Relaxed crystal structures

GaTaO2 (P-6m2), relaxed in r2SCAN:
{"group": "P-6m2", "cell": {"a": 2.921, "c": 7.22}, "sites": [["Ga", "1a", 0, 0, 0], ["Ta", "1d", "1/3", "2/3", 0.5], ["O", "2i", "2/3", "1/3", 0.3285]]}

GaTaO2 (Cmmm), relaxed in r2SCAN:
{"group": "Cmmm", "cell": {"a": 3.767, "b": 45.148, "c": 3.815}, "sites": [["Ta", "2a", 0, 0, 0], ["Ga", "2c", 0.5, 0, 0.5], ["Ga", "4i", 0, 0.5485, 0], ["Ga", "4j", 0, 0.0487, 0.5], ["O", "4i", 0, 0.6259, 0], ["O", "4j", 0, 0.1272, 0.5], ["Ta", "4i", 0, 0.1354, 0], ["O", "4i", 0, 0.177, 0], ["Ta", "4i", 0, 0.2191, 0], ["O", "4i", 0, 0.7317, 0], ["O", "4j", 0, 0.2201, 0.5]]}

GaTaO2 (Cmmm), no spin, relaxed in r2SCAN:
{"group": "Cmmm", "cell": {"a": 3.759, "b": 43.243, "c": 3.833}, "sites": [["Ta", "2b", 0.5, 0, 0], ["Ga", "2d", 0, 0, 0.5], ["Ga", "4i", 0, 0.0507, 0], ["Ga", "4j", 0, 0.5502, 0.5], ["O", "4i", 0, 0.6192, 0], ["O", "4j", 0, 0.1236, 0.5], ["Ta", "4i", 0, 0.1302, 0], ["O", "4i", 0, 0.1738, 0], ["Ta", "4i", 0, 0.2177, 0], ["O", "4i", 0, 0.7309, 0], ["O", "4j", 0, 0.2186, 0.5]]}

GaTaO2 (Cmcm), relaxed in r2SCAN:
{"group": "Cmcm", "cell": {"a": 3.838, "b": 63.705, "c": 3.856}, "sites": [["Ta", "4c", 0, 0.0213, 0.25], ["O", "4c", 0, 0.9869, 0.25], ["O", "4c", 0, 0.5209, 0.25], ["O", "4c", 0, 0.0511, 0.25], ["Ta", "4c", 0, 0.0809, 0.25], ["O", "4c", 0, 0.5892, 0.25], ["O", "4c", 0, 0.9188, 0.25], ["Ta", "4c", 0, 0.6236, 0.25], ["O", "4c", 0, 0.1154, 0.25], ["O", "4c", 0, 0.3771, 0.25], ["O", "4c", 0, 0.6532, 0.25], ["Ga", "4c", 0, 0.6813, 0.25], ["Ga", "4c", 0, 0.8155, 0.25], ["Ta", "4c", 0, 0.2159, 0.25], ["Ga", "4c", 0, 0.2843, 0.25], ["Ga", "4c", 0, 0.75, 0.25]]}

GaTaO2 (Cmcm), relaxed in r2SCAN:
{"group": "Cmcm", "cell": {"a": 3.848, "b": 62.023, "c": 3.854}, "sites": [["Ta", "4c", 0, 0.0218, 0.25], ["O", "4c", 0, 0.9865, 0.25], ["O", "4c", 0, 0.5215, 0.25], ["O", "4c", 0, 0.0525, 0.25], ["Ta", "4c", 0, 0.0831, 0.25], ["O", "4c", 0, 0.5914, 0.25], ["O", "4c", 0, 0.9164, 0.25], ["Ta", "4c", 0, 0.627, 0.25], ["O", "4c", 0, 0.1186, 0.25], ["O", "4c", 0, 0.3731, 0.25], ["O", "4c", 0, 0.6581, 0.25], ["Ga", "4c", 0, 0.182, 0.25], ["Ga", "4c", 0, 0.3192, 0.25], ["Ta", "4c", 0, 0.7857, 0.25], ["Ga", "4c", 0, 0.7161, 0.25], ["Ga", "4c", 0, 0.2501, 0.25]]}

Ga5Ta4O8 (Cmcm), no spin, relaxed in r2SCAN:
{"group": "Cmcm", "cell": {"a": 3.806, "b": 69.406, "c": 3.842}, "sites": [["Ta", "4c", 0, 0.0196, 0.25], ["O", "4c", 0, 0.988, 0.25], ["O", "4c", 0, 0.5191, 0.25], ["O", "4c", 0, 0.047, 0.25], ["Ta", "4c", 0, 0.0743, 0.25], ["O", "4c", 0, 0.582, 0.25], ["O", "4c", 0, 0.925, 0.25], ["Ta", "4c", 0, 0.6144, 0.25], ["O", "4c", 0, 0.1066, 0.25], ["O", "4c", 0, 0.3859, 0.25], ["O", "4c", 0, 0.6413, 0.25], ["Ga", "4c", 0, 0.8503, 0.25], ["Ga", "4c", 0, 0.1861, 0.25], ["Ga", "4c", 0, 0.3136, 0.25], ["Ta", "4c", 0, 0.781, 0.25], ["Ga", "4c", 0, 0.7168, 0.25], ["Ga", "4c", 0, 0.25, 0.25]]}

GaTaO2 (Cmcm), relaxed in r2SCAN:
{"group": "Cmcm", "cell": {"a": 3.781, "b": 19.666, "c": 3.61}, "sites": [["Ta", "4c", 0, 0.08, 0.25], ["O", "4c", 0, 0.9544, 0.25], ["O", "4c", 0, 0.5938, 0.25], ["Ga", "4c", 0, 0.2187, 0.25]]}

GaTaO2 (Pmma), relaxed in r2SCAN:
{"group": "Pmma", "cell": {"a": 3.833, "b": 3.833, "c": 80.921}, "sites": [["Ta", "2e", 0.25, 0, 0.0169], ["O", "2e", 0.25, 0, 0.0404], ["Ta", "2e", 0.25, 0, 0.0638], ["O", "2e", 0.25, 0, 0.9897], ["O", "2f", 0.25, 0.5, 0.0166], ["O", "2f", 0.25, 0.5, 0.0704], ["O", "2e", 0.25, 0, 0.9359], ["Ta", "2f", 0.25, 0.5, 0.0975], ["O", "2f", 0.25, 0.5, 0.1211], ["Ta", "2f", 0.25, 0.5, 0.1445], ["O", "2e", 0.25, 0, 0.091], ["O", "2f", 0.25, 0.5, 0.9026], ["O", "2f", 0.25, 0.5, 0.8488], ["O", "2e", 0.25, 0, 0.1449], ["Ta", "2f", 0.25, 0.5, 0.8218], ["O", "2f", 0.25, 0.5, 0.7982], ["Ta", "2f", 0.25, 0.5, 0.7748], ["O", "2f", 0.25, 0.5, 0.1717], ["O", "2e", 0.25, 0, 0.8219], ["O", "2e", 0.25, 0, 0.7681], ["O", "2f", 0.25, 0.5, 0.2257], ["Ta", "2e", 0.25, 0, 0.7412], ["O", "2e", 0.25, 0, 0.7175], ["Ta", "2e", 0.25, 0, 0.6944], ["O", "2f", 0.25, 0.5, 0.7475], ["O", "2e", 0.25, 0, 0.2586], ["O", "2f", 0.25, 0.5, 0.6903], ["O", "2e", 0.25, 0, 0.3106], ["Ga", "2e", 0.25, 0, 0.6514], ["Ga", "2f", 0.25, 0.5, 0.3436], ["Ga", "2e", 0.25, 0, 0.3729], ["Ga", "2f", 0.25, 0.5, 0.6208], ["Ga", "2e", 0.25, 0, 0.5955], ["Ga", "2f", 0.25, 0.5, 0.4044], ["Ta", "2e", 0.25, 0, 0.43], ["Ga", "2f", 0.25, 0.5, 0.5677], ["Ga", "2e", 0.25, 0, 0.5418], ["Ga", "2f", 0.25, 0.5, 0.4585], ["Ta", "2f", 0.25, 0.5, 0.5164], ["Ga", "2e", 0.25, 0, 0.4893]]}

GaTaO2 (Pmma), relaxed in r2SCAN:
{"group": "Pmma", "cell": {"a": 3.841, "b": 3.838, "c": 72.66}, "sites": [["Ta", "2e", 0.25, 0, 0.0187], ["O", "2e", 0.25, 0, 0.0449], ["Ta", "2e", 0.25, 0, 0.071], ["O", "2e", 0.25, 0, 0.9885], ["O", "2f", 0.25, 0.5, 0.0184], ["O", "2f", 0.25, 0.5, 0.0783], ["O", "2e", 0.25, 0, 0.9287], ["Ta", "2f", 0.25, 0.5, 0.1086], ["O", "2f", 0.25, 0.5, 0.1347], ["Ta", "2f", 0.25, 0.5, 0.1609], ["O", "2e", 0.25, 0, 0.1013], ["O", "2f", 0.25, 0.5, 0.8917], ["O", "2f", 0.25, 0.5, 0.8319], ["O", "2e", 0.25, 0, 0.1612], ["Ta", "2f", 0.25, 0.5, 0.8017], ["O", "2f", 0.25, 0.5, 0.7755], ["Ta", "2f", 0.25, 0.5, 0.7494], ["O", "2f", 0.25, 0.5, 0.1911], ["O", "2e", 0.25, 0, 0.802], ["O", "2e", 0.25, 0, 0.7421], ["O", "2f", 0.25, 0.5, 0.2509], ["Ta", "2e", 0.25, 0, 0.712], ["O", "2e", 0.25, 0, 0.6859], ["O", "2f", 0.25, 0.5, 0.7192], ["O", "2e", 0.25, 0, 0.2873], ["Ga", "2e", 0.25, 0, 0.6618], ["Ga", "2e", 0.25, 0, 0.3616], ["Ga", "2f", 0.25, 0.5, 0.6384], ["Ga", "2e", 0.25, 0, 0.6081], ["Ta", "2f", 0.25, 0.5, 0.3904], ["Ga", "2e", 0.25, 0, 0.4215], ["Ga", "2f", 0.25, 0.5, 0.5785], ["Ta", "2e", 0.25, 0, 0.5498], ["Ga", "2f", 0.25, 0.5, 0.4537], ["Ga", "2e", 0.25, 0, 0.4826], ["Ga", "2f", 0.25, 0.5, 0.5182]]}

GaTaO2 (Cmcm), relaxed in r2SCAN:
{"group": "Cmcm", "cell": {"a": 3.831, "b": 162.751, "c": 3.834}, "sites": [["Ta", "4c", 0, 0.0084, 0.25], ["O", "4c", 0, 0.0201, 0.25], ["Ta", "4c", 0, 0.0317, 0.25], ["O", "4c", 0, 0.9949, 0.25], ["O", "4c", 0, 0.5082, 0.25], ["O", "4c", 0, 0.535, 0.25], ["O", "4c", 0, 0.9681, 0.25], ["Ta", "4c", 0, 0.5485, 0.25], ["O", "4c", 0, 0.5602, 0.25], ["Ta", "4c", 0, 0.5719, 0.25], ["O", "4c", 0, 0.0452, 0.25], ["O", "4c", 0, 0.4516, 0.25], ["O", "4c", 0, 0.4249, 0.25], ["O", "4c", 0, 0.072, 0.25], ["Ta", "4c", 0, 0.4114, 0.25], ["O", "4c", 0, 0.3997, 0.25], ["Ta", "4c", 0, 0.388, 0.25], ["O", "4c", 0, 0.5854, 0.25], ["O", "4c", 0, 0.9115, 0.25], ["O", "4c", 0, 0.8847, 0.25], ["O", "4c", 0, 0.6121, 0.25], ["Ta", "4c", 0, 0.8713, 0.25], ["O", "4c", 0, 0.8596, 0.25], ["Ta", "4c", 0, 0.848, 0.25], ["O", "4c", 0, 0.3745, 0.25], ["O", "4c", 0, 0.1285, 0.25], ["O", "4c", 0, 0.3459, 0.25], ["O", "4c", 0, 0.1542, 0.25], ["Ga", "4c", 0, 0.8262, 0.25], ["Ga", "4c", 0, 0.6722, 0.25], ["Ga", "4c", 0, 0.1855, 0.25], ["Ga", "4c", 0, 0.8031, 0.25], ["Ga", "4c", 0, 0.6967, 0.25], ["Ga", "4c", 0, 0.2099, 0.25], ["Ta", "4c", 0, 0.2898, 0.25], ["Ga", "4c", 0, 0.7765, 0.25], ["Ga", "4c", 0, 0.7235, 0.25], ["Ta", "4c", 0, 0.2367, 0.25], ["Ga", "4c", 0, 0.2633, 0.25], ["Ga", "4c", 0, 0.75, 0.25]]}

GaTaO2 (Pmm2), relaxed in r2SCAN:
{"group": "Pmm2", "cell": {"a": 3.84, "b": 3.842, "c": 81.312}, "sites": [["O", "1a", 0, 0, 0], ["Ta", "1a", 0, 0, 0.023], ["O", "1b", 0, 0.5, 0.0242], ["O", "1c", 0.5, 0, 0.0297], ["O", "1a", 0, 0, 0.0503], ["O", "1d", 0.5, 0.5, 0.0568], ["Ta", "1c", 0.5, 0, 0.0564], ["O", "1c", 0.5, 0, 0.0801], ["Ta", "1c", 0.5, 0, 0.1032], ["O", "1a", 0, 0, 0.104], ["O", "1d", 0.5, 0.5, 0.11], ["O", "1c", 0.5, 0, 0.1305], ["O", "1b", 0, 0.5, 0.137], ["Ta", "1d", 0.5, 0.5, 0.1366], ["O", "1d", 0.5, 0.5, 0.1603], ["Ta", "1d", 0.5, 0.5, 0.1834], ["O", "1c", 0.5, 0, 0.1843], ["O", "1b", 0, 0.5, 0.1902], ["O", "1d", 0.5, 0.5, 0.2107], ["O", "1a", 0, 0, 0.2173], ["Ta", "1b", 0, 0.5, 0.2169], ["O", "1b", 0, 0.5, 0.2405], ["Ta", "1b", 0, 0.5, 0.2636], ["O", "1d", 0.5, 0.5, 0.2645], ["O", "1a", 0, 0, 0.2704], ["O", "1b", 0, 0.5, 0.291], ["O", "1c", 0.5, 0, 0.2975], ["Ta", "1a", 0, 0, 0.2971], ["O", "1a", 0, 0, 0.3208], ["Ta", "1a", 0, 0, 0.3439], ["O", "1b", 0, 0.5, 0.3447], ["O", "1c", 0.5, 0, 0.3507], ["O", "1a", 0, 0, 0.3712], ["O", "1d", 0.5, 0.5, 0.3777], ["Ta", "1c", 0.5, 0, 0.3773], ["O", "1c", 0.5, 0, 0.401], ["Ta", "1c", 0.5, 0, 0.4241], ["O", "1a", 0, 0, 0.425], ["O", "1d", 0.5, 0.5, 0.4309], ["O", "1c", 0.5, 0, 0.4514], ["O", "1b", 0, 0.5, 0.458], ["Ta", "1d", 0.5, 0.5, 0.4576], ["O", "1d", 0.5, 0.5, 0.4812], ["Ta", "1d", 0.5, 0.5, 0.5043], ["O", "1c", 0.5, 0, 0.5052], ["O", "1b", 0, 0.5, 0.5112], ["O", "1d", 0.5, 0.5, 0.5316], ["O", "1a", 0, 0, 0.5383], ["Ta", "1b", 0, 0.5, 0.5377], ["O", "1b", 0, 0.5, 0.5615], ["Ta", "1b", 0, 0.5, 0.5845], ["O", "1d", 0.5, 0.5, 0.5858], ["O", "1a", 0, 0, 0.5913], ["O", "1b", 0, 0.5, 0.6121], ["O", "1c", 0.5, 0, 0.6207], ["Ta", "1a", 0, 0, 0.6182], ["Ga", "1a", 0, 0, 0.6514], ["Ga", "1b", 0, 0.5, 0.6733], ["Ga", "1c", 0.5, 0, 0.6732], ["Ga", "1a", 0, 0, 0.6992], ["Ta", "1d", 0.5, 0.5, 0.7003], ["Ga", "1b", 0, 0.5, 0.7266], ["Ga", "1c", 0.5, 0, 0.7266], ["Ta", "1a", 0, 0, 0.7535], ["Ga", "1d", 0.5, 0.5, 0.7534], ["Ga", "1b", 0, 0.5, 0.7799], ["Ga", "1c", 0.5, 0, 0.78], ["Ga", "1d", 0.5, 0.5, 0.801], ["Ga", "1d", 0.5, 0.5, 0.8303], ["Ga", "1b", 0, 0.5, 0.8513], ["Ga", "1c", 0.5, 0, 0.8513], ["Ta", "1a", 0, 0, 0.8781], ["Ga", "1d", 0.5, 0.5, 0.8775], ["Ga", "1b", 0, 0.5, 0.9045], ["Ga", "1c", 0.5, 0, 0.9046], ["Ga", "1a", 0, 0, 0.9314], ["Ta", "1d", 0.5, 0.5, 0.9314], ["Ga", "1b", 0, 0.5, 0.9578], ["Ga", "1c", 0.5, 0, 0.9577], ["Ga", "1a", 0, 0, 0.9782]]}

GaTaO2 (P-6m2), relaxed in r2SCAN:
{"group": "P-6m2", "cell": {"a": 2.888, "c": 6.787}, "sites": [["Ga", "1a", 0, 0, 0], ["Ta", "1d", "1/3", "2/3", 0.5], ["O", "2g", 0, 0, 0.3096]]}

TaGa7 (P4/mmm), no spin, relaxed in r2SCAN:
{"group": "P4/mmm", "cell": {"a": 3.822, "c": 10.197}, "sites": [["Ta", "1a", 0, 0, 0], ["Ga", "1c", 0.5, 0.5, 0], ["Ga", "2h", 0.5, 0.5, 0.3832], ["Ga", "4i", 0, 0.5, 0.2139]]}

GaTaO2 (P21/m), relaxed in r2SCAN:
{"group": "P2_1/m", "cell": {"a": 3.844, "b": 3.837, "c": 48.902, "beta": 92.22}, "sites": [["Ga", "2e", 0.1769, 0.25, 0.35], ["Ga", "2e", 0.2172, 0.25, 0.4325], ["Ga", "2e", 0.695, 0.25, 0.3871], ["Ga", "2e", 0.738, 0.25, 0.4746], ["Ga", "2e", 0.762, 0.25, 0.5255], ["Ga", "2e", 0.8052, 0.25, 0.6134], ["Ta", "2e", 0.1461, 0.25, 0.2951], ["Ta", "2e", 0.2835, 0.25, 0.5689], ["Ta", "2e", 0.4482, 0.25, 0.8944], ["Ta", "2e", 0.4853, 0.25, 0.9722], ["Ta", "2e", 0.5807, 0.25, 0.1612], ["Ta", "2e", 0.6182, 0.25, 0.2389], ["O", "2e", 0.0803, 0.25, 0.1613], ["O", "2e", 0.1235, 0.25, 0.2498], ["O", "2e", 0.3812, 0.25, 0.7596], ["O", "2e", 0.4251, 0.25, 0.8494], ["O", "2e", 0.4668, 0.25, 0.9332], ["O", "2e", 0.5086, 0.25, 0.0173], ["O", "2e", 0.5578, 0.25, 0.1164], ["O", "2e", 0.5995, 0.25, 0.2003], ["O", "2e", 0.6404, 0.25, 0.2843], ["O", "2e", 0.8532, 0.25, 0.701], ["O", "2e", 0.9471, 0.25, 0.8932], ["O", "2e", 0.9864, 0.25, 0.9731]]}
